Relaxed structures from a DFT study of the aqueous equilibrium [TiO(HPO4)(H2O)4] + H3PO4 ⇌ [TiO(H2PO4)2(H2O)3] + H2O; ligand, in any protonation state: phosphate

They can include metastable forms and fragments. Learned potentials proposed many of the starting structures.

A dissolved species (10 H, 12 O, 2 P and 1 Ti atoms, singlet), relaxed in B3LYP-D4 in a continuum of water:
25
pbc="F F F"
Ti 0.152 -0.8 -0.575
O 0.861 0.71 -1.453
P 0.713 2.265 -1.505
O 1.768 2.858 -0.492
O -0.726 2.561 -0.914
O 0.91 2.866 -2.841
O 1.094 -0.46 1.054
P 1.019 0.579 2.201
O 1.785 1.827 1.933
O 1.596 -0.075 3.519
O -0.516 0.813 2.477
O -1.376 0.217 0.082
O -1.148 -1.165 -2.247
O 1.17 -2.114 -1.274
O -0.887 -2.42 0.407
H -1.134 1.747 -0.482
H 1.151 -0.891 3.81
H -0.85 -3.306 0.01
H -2.296 -0.074 -0.015
H 0.991 -3.013 -1.593
H 1.761 2.47 0.439
H -1.798 -2.287 0.715
H -1.107 -2.03 -2.686
H -2.085 -0.912 -2.206
H -1.049 0.633 1.637

A dissolved species (8 H, 11 O, 2 P and 1 Ti atoms, singlet), relaxed in B3LYP-D4 in a continuum of water:
22
pbc="F F F"
Ti 0.412 0.099 -0.892
O -0.873 -1.143 -0.243
P -1.639 -1.399 1.078
O -2.398 -2.779 0.955
O -2.636 -0.357 1.429
O -0.53 -1.612 2.188
O 0.186 1.471 0.602
P -0.879 2.303 -0.178
O -0.831 1.412 -1.502
O -2.288 2.094 0.503
O -0.634 3.745 -0.394
O 0.879 -0.727 -2.4
O 2.133 1.292 -1.239
O 1.667 -0.838 0.608
H -1.837 -3.56 0.799
H 0.378 -1.396 1.873
H -2.457 1.164 0.85
H 1.498 -0.623 -3.14
H 2.893 0.922 -1.716
H 2.479 1.833 -0.51
H 2.337 -0.264 1.02
H 2.139 -1.637 0.31

A dissolved species (10 H, 12 O, 2 P and 1 Ti atoms, singlet), relaxed in B3LYP-D4 in a continuum of water:
25
pbc="F F F"
Ti 0.855 -0.444 -1.014
O 0.006 -0.743 0.872
P -1.12 -1.664 1.273
O -0.904 -2.366 2.662
O -2.451 -0.915 1.515
O -1.291 -2.789 0.201
O -0.618 0.835 -1.406
P -1.607 1.721 -0.665
O -2.787 1.047 -0.03
O -0.807 2.552 0.422
O -2.096 2.764 -1.762
O 2.042 0.111 -2.332
O 1.633 1.467 0.296
O 0.21 -1.857 -1.648
O 2.515 -1.349 0.02
H -0.743 -2.562 -0.642
H 0.156 2.296 0.46
H 1.994 1.221 1.164
H -2.617 -0.098 0.886
H -2.882 3.282 -1.516
H 2.401 -1.456 0.979
H 2.591 0.9 -2.199
H 3.388 -0.943 -0.109
H 2.317 2.014 -0.124
H -0.184 -3.022 2.695

A dissolved species (10 H, 12 O, 2 P and 1 Ti atoms, singlet), relaxed in B3LYP-D4 in a continuum of water:
25
pbc="F F F"
Ti 0.439 1.193 -0.815
O 1.639 0.111 0.291
P 1.595 -0.383 1.748
O 3.088 -0.543 2.276
O 0.89 0.557 2.668
O 0.989 -1.834 1.741
O -0.263 -0.397 -1.763
P -0.698 -1.816 -1.444
O -0.927 -2.48 -2.868
O 0.186 -2.652 -0.58
O -2.143 -1.631 -0.776
O -1.187 2.387 -1.403
O 1.446 1.84 -1.931
O 0.703 2.598 0.787
O -1.367 0.692 0.697
H 3.628 -1.198 1.801
H 0.665 -2.165 0.834
H -1.034 -3.448 -2.855
H -2.506 -2.433 -0.361
H -1.933 2.5 -0.789
H -1.055 3.226 -1.873
H 0.032 3.295 0.879
H 0.739 2.118 1.651
H -1.856 -0.121 0.471
H -1.066 0.584 1.616

A dissolved species with 12 outer waters (34 H, 24 O, 2 P and 1 Ti atoms, singlet), relaxed in B3LYP-D4 in a continuum of water:
61
pbc="F F F"
Ti 1.419 1.008 -0.248
O 2.498 0.098 1.096
P 2.581 -0.521 2.496
O 4.015 -1.187 2.598
O 2.368 0.39 3.654
O 1.531 -1.714 2.542
O 0.549 -0.649 -0.942
P 0.511 -2.178 -0.84
O 0.828 -2.801 -2.243
O 1.448 -2.76 0.18
O -0.987 -2.612 -0.576
O 0.024 2.239 -1.11
O 2.548 1.217 -1.44
O 1.842 2.76 0.896
O -0.317 0.746 1.217
H 4.195 -1.799 1.816
H 1.441 -2.181 1.646
H 0.165 -2.548 -2.983
H -1.466 -2.284 0.256
H -0.774 2.609 -0.648
H 0.009 2.513 -2.064
H 1.067 3.185 1.385
H 2.539 2.629 1.558
H -1.223 0.696 0.851
H -0.393 1.104 2.118
O 4.196 -2.715 0.441
H 3.234 -2.793 0.234
H 4.499 -3.622 0.595
O -2.907 0.51 0.069
H -2.915 -0.345 0.556
H -2.622 0.293 -0.845
O -0.19 3.791 2.213
H -0.947 3.594 1.618
H -0.228 3.103 2.913
O -2.108 3.141 0.258
H -2.589 2.283 0.297
H -2.717 3.777 -0.146
O -0.083 1.53 3.92
H 0.841 1.168 3.927
H -0.297 1.763 4.836
O -0.984 -2.192 -3.99
H -1.644 -2.848 -3.664
H -1.302 -1.34 -3.61
O 1.682 0.634 -4.055
H 1.03 1.36 -4.102
H 2.06 0.747 -3.156
O -0.988 -1.268 3.675
H -0.913 -0.306 3.831
H -0.095 -1.503 3.342
O -0.064 2.887 -3.713
H 0.341 3.736 -3.953
H -0.959 2.919 -4.087
O -1.725 0.039 -2.482
H -1.683 0.901 -2.922
H -0.879 -0.032 -1.99
O -2.404 -1.827 1.458
H -3.056 -2.504 1.694
H -1.914 -1.607 2.301
O -2.536 -3.958 -2.519
H -3.471 -3.727 -2.406
H -2.079 -3.547 -1.755

A dissolved species with 12 outer waters (34 H, 24 O, 2 P and 1 Ti atoms, singlet), relaxed in B3LYP-D4 in a continuum of water:
61
pbc="F F F"
Ti 0.763 0.657 -0.141
O 1.266 -0.57 1.269
P 0.693 -1.504 2.345
O 1.71 -1.572 3.531
O -0.662 -1.071 2.841
O 0.667 -2.963 1.751
O 0.171 -0.806 -1.291
P -0.801 -1.978 -1.463
O -0.672 -2.483 -2.942
O -0.593 -3.129 -0.524
O -2.242 -1.339 -1.299
O -0.287 2.098 -1.29
O 2.221 1 -0.885
O 0.855 2.119 1.311
O -1.448 0.488 0.712
H 2.694 -1.43 3.269
H 0.188 -3.033 0.862
H -0.507 -1.731 -3.63
H -2.972 -1.84 -0.76
H -0.965 2.621 -0.772
H 0.341 2.745 -1.697
H 0.924 3.086 1.069
H 0.339 2.013 2.16
H -1.964 -0.041 0.071
H -1.383 -0.066 1.524
O 1.897 3.556 -1.94
H 2.342 2.718 -1.687
H 2.275 3.829 -2.789
O 4.157 -1.195 2.855
H 4.565 -0.514 3.412
H 4.219 -0.847 1.925
O -1.883 -5.02 0.998
H -1.507 -4.415 0.319
H -2.654 -5.427 0.577
O -4.046 -2.419 0.111
H -3.647 -2.489 1.024
H -4.786 -1.798 0.191
O -2.811 -2.828 2.464
H -2.048 -2.224 2.604
H -2.425 -3.655 2.095
O -2.182 3.097 0.284
H -1.846 3.728 0.938
H -2.095 2.215 0.71
O -0.265 -0.523 -4.539
H -0.936 0.09 -4.151
H 0.609 -0.168 -4.239
O -0.441 1.621 3.592
H -0.605 0.659 3.459
H -1.321 2.023 3.64
O -2.138 0.955 -3.122
H -2.44 0.209 -2.57
H -1.495 1.413 -2.542
O 4.365 -0.364 0.272
H 3.628 0.148 -0.133
H 5.166 0.147 0.079
O 1.195 4.636 0.516
H 1.47 4.436 -0.407
H 0.369 5.135 0.43
O 2.199 0.331 -3.633
H 2.564 1.107 -4.085
H 2.213 0.566 -2.678
